Relaxed structures: Fm-3m Pt(110) on Fm-3m Rb2PtCl6(110)

6 cells of Pt(110) on 1 of Rb2PtCl6(110), with [1-1-1] along [1-10]; the film is strained by +2.0% and +2.0% in the plane and −2.0% along its normal. The learned potential PET-MAD placed the film on the substrate, for up to three pairs of terminations. DFT then relaxed up to 6 Å on each side of the interface, with the rest of the substrate held and the rest of the film rigid, and the same atoms of each slab alone.

The interface (Cl36Pt60Rb12), relaxed in r2SCAN+rVV10:
108
Lattice="6.9548 0 0 0 9.8356 0 0 0 46.08" pbc="T T F"
Cl 1.808 4.913 6.529
Cl 5.142 4.918 6.523
Pt 3.477 4.92 8.149
Cl 3.475 7.259 8.148
Cl 3.479 2.581 8.155
Rb 0.002 2.614 8.256
Rb 0.001 7.222 8.258
Cl 1.841 4.918 9.832
Cl 5.117 4.92 9.828
Cl 1.637 0 9.942
Cl 5.317 9.834 9.944
Pt 0 0.002 11.615
Cl 0 2.335 11.63
Rb 3.478 2.467 11.632
Rb 3.479 7.368 11.63
Cl 0.001 7.504 11.633
Cl 1.65 0 13.27
Cl 5.305 0 13.27
Cl 1.828 4.918 13.448
Cl 5.127 4.918 13.448
Rb 0 2.459 15.098
Cl 3.477 2.585 15.098
Pt 3.477 4.918 15.098
Cl 3.477 7.251 15.098
Rb 0 7.377 15.098
Cl 1.828 4.918 16.747
Cl 5.127 4.918 16.747
Cl 1.65 0 16.926
Cl 5.305 0 16.926
Pt 0 0 18.575
Cl 0 2.333 18.575
Rb 3.477 2.459 18.575
Rb 3.477 7.377 18.575
Cl 0 7.503 18.575
Cl 1.65 0 20.225
Cl 5.305 0 20.225
Cl 1.828 4.918 20.403
Cl 5.127 4.918 20.403
Rb 6.896 2.486 21.937
Rb 0.009 7.411 21.939
Cl 3.486 2.529 21.965
Pt 3.482 4.849 22.058
Cl 3.48 7.197 22.135
Cl 1.84 4.757 23.726
Cl 5.154 4.759 23.704
Cl 1.576 0.466 23.787
Cl 5.183 0.198 24.179
Cl 0.215 7.425 25.104
Rb 3.652 7.092 25.437
Pt 0.1 9.758 25.563
Rb 3.475 2.55 25.769
Cl 6.928 2.21 26.473
Cl 2.097 9.527 26.772
Cl 5.584 9.068 27.312
Pt 6.928 2.373 28.877
Pt 4.592 0.652 28.962
Pt 2.209 4.033 28.977
Pt 4.389 5.631 28.989
Pt 6.623 7.298 28.957
Pt 2.125 8.96 28.996
Pt 4.561 3.172 30.049
Pt 2.292 1.592 30.113
Pt 6.782 4.856 30.05
Pt 2.061 6.479 30.061
Pt 4.399 8.066 30.221
Pt 6.865 9.787 30.248
Pt 6.899 2.442 31.51
Pt 4.558 0.781 31.601
Pt 2.237 4.049 31.62
Pt 4.499 5.677 31.634
Pt 6.805 7.305 31.615
Pt 2.195 8.956 31.58
Pt 2.225 1.589 32.908
Pt 4.56 3.224 32.893
Pt 6.853 4.85 32.894
Pt 2.182 6.515 32.9
Pt 4.506 8.163 32.941
Pt 6.852 9.804 32.948
Pt 4.515 0.771 34.297
Pt 6.833 2.41 34.297
Pt 2.197 4.049 34.297
Pt 4.515 5.689 34.297
Pt 6.833 7.328 34.297
Pt 2.197 8.967 34.297
Pt 2.199 1.592 35.629
Pt 4.517 3.232 35.629
Pt 6.835 4.871 35.629
Pt 2.199 6.51 35.629
Pt 4.517 8.149 35.629
Pt 6.835 9.789 35.629
Pt 4.52 0.773 36.965
Pt 6.838 2.413 36.965
Pt 2.202 4.052 36.965
Pt 4.52 5.691 36.965
Pt 6.838 7.33 36.965
Pt 2.202 8.97 36.965
Pt 2.205 1.589 38.476
Pt 4.524 3.229 38.476
Pt 6.842 4.868 38.476
Pt 2.205 6.507 38.476
Pt 4.524 8.146 38.476
Pt 6.842 9.786 38.476
Pt 4.525 0.769 39.578
Pt 6.843 2.409 39.578
Pt 2.206 4.048 39.578
Pt 4.525 5.687 39.578
Pt 6.843 7.327 39.578
Pt 2.206 8.966 39.578

The strained slab of Fm-3m Pt(110) alone (Pt54), relaxed in r2SCAN+rVV10:
54
Lattice="6.9548 0 0 0 9.8356 0 0 0 24" pbc="T T F"
Pt 4.567 0.771 6.723
Pt 6.885 2.411 6.723
Pt 2.248 4.051 6.723
Pt 4.565 5.689 6.723
Pt 6.884 7.329 6.723
Pt 2.249 8.969 6.723
Pt 2.241 1.587 7.798
Pt 4.558 3.225 7.798
Pt 6.876 4.865 7.798
Pt 2.239 6.505 7.798
Pt 4.558 8.143 7.798
Pt 6.877 9.783 7.797
Pt 4.527 0.75 9.347
Pt 6.845 2.389 9.347
Pt 2.208 4.029 9.347
Pt 4.526 5.668 9.347
Pt 6.844 7.308 9.347
Pt 2.208 8.947 9.347
Pt 2.203 1.567 10.622
Pt 4.521 3.206 10.622
Pt 6.839 4.846 10.622
Pt 2.202 6.485 10.622
Pt 4.521 8.124 10.622
Pt 6.839 9.763 10.622
Pt 4.524 0.748 12.015
Pt 6.842 2.387 12.015
Pt 2.206 4.027 12.015
Pt 4.524 5.666 12.015
Pt 6.842 7.305 12.015
Pt 2.206 8.944 12.015
Pt 2.208 1.57 13.347
Pt 4.526 3.209 13.347
Pt 6.844 4.848 13.347
Pt 2.208 6.487 13.347
Pt 4.526 8.127 13.347
Pt 6.844 9.766 13.347
Pt 4.529 0.75 14.683
Pt 6.847 2.39 14.683
Pt 2.211 4.029 14.683
Pt 4.529 5.668 14.683
Pt 6.847 7.308 14.683
Pt 2.211 8.947 14.683
Pt 2.215 1.567 16.194
Pt 4.533 3.206 16.194
Pt 6.851 4.845 16.194
Pt 2.215 6.485 16.194
Pt 4.533 8.124 16.194
Pt 6.851 9.763 16.194
Pt 4.534 0.747 17.296
Pt 6.852 2.386 17.296
Pt 2.216 4.025 17.296
Pt 4.534 5.665 17.296
Pt 6.852 7.304 17.296
Pt 2.216 8.943 17.296
